Relaxed structures: P-4m2 HgCdTe2(100) [zincblende (110)] on P3121 BiPO4(10-10)

3 cells of HgCdTe2(100) on 2 of BiPO4(10-10), with [001] along [0001]; the film is strained by +0.6% and −1.7% in the plane and +0.9% along its normal. The learned potential PET-MAD placed the film on the substrate, for up to three pairs of terminations. DFT then relaxed up to 6 Å on each side of the interface, with the rest of the substrate held and the rest of the film rigid, and the same atoms of each slab alone.

The strained slab of P-4m2 HgCdTe2(100) [zincblende (110)] alone (15 Cd, 15 Hg and 30 Te atoms), relaxed in r2SCAN+rVV10:
60
Lattice="6.4439 0 0 0 13.9054 0 0 0 34.56" pbc="T T F"
Te 2.457 3.341 6.604
Te 2.457 7.976 6.603
Te 2.457 12.611 6.603
Cd 1.168 1.023 7.431
Cd 1.168 5.658 7.431
Cd 1.168 10.294 7.431
Hg 3.823 3.349 9.041
Hg 3.823 7.985 9.041
Hg 3.823 12.619 9.041
Te 5.497 1.028 9.214
Te 5.497 5.663 9.213
Te 5.498 10.298 9.213
Cd 0.725 1.006 11.479
Te 2.333 3.323 11.481
Cd 0.725 5.641 11.479
Te 2.333 7.958 11.481
Cd 0.725 10.276 11.479
Te 2.333 12.593 11.481
Te 5.574 1.045 13.802
Hg 3.947 3.367 13.807
Te 5.574 5.68 13.802
Hg 3.947 8.002 13.807
Te 5.574 10.315 13.802
Hg 3.947 12.638 13.807
Cd 0.725 1.006 16.128
Te 2.333 3.323 16.13
Cd 0.725 5.641 16.128
Te 2.333 7.958 16.13
Cd 0.725 10.276 16.128
Te 2.333 12.593 16.13
Te 5.574 1.045 18.451
Hg 3.947 3.367 18.456
Te 5.574 5.68 18.451
Hg 3.947 8.002 18.456
Te 5.574 10.315 18.451
Hg 3.947 12.638 18.456
Cd 0.725 1.006 20.776
Te 2.333 3.323 20.779
Cd 0.725 5.641 20.776
Te 2.333 7.958 20.779
Cd 0.725 10.276 20.776
Te 2.333 12.593 20.779
Te 5.574 1.045 23.099
Hg 3.947 3.367 23.105
Te 5.574 5.68 23.099
Hg 3.947 8.002 23.105
Te 5.574 10.315 23.099
Hg 3.947 12.638 23.105
Te 2.274 3.363 25.398
Te 2.274 7.998 25.398
Te 2.274 12.634 25.398
Cd 0.642 1.046 25.503
Cd 0.642 5.681 25.503
Cd 0.642 10.316 25.503
Hg 4.406 3.376 27.169
Hg 4.406 8.011 27.169
Hg 4.406 12.646 27.169
Te 5.71 1.053 27.968
Te 5.71 5.688 27.968
Te 5.71 10.323 27.968
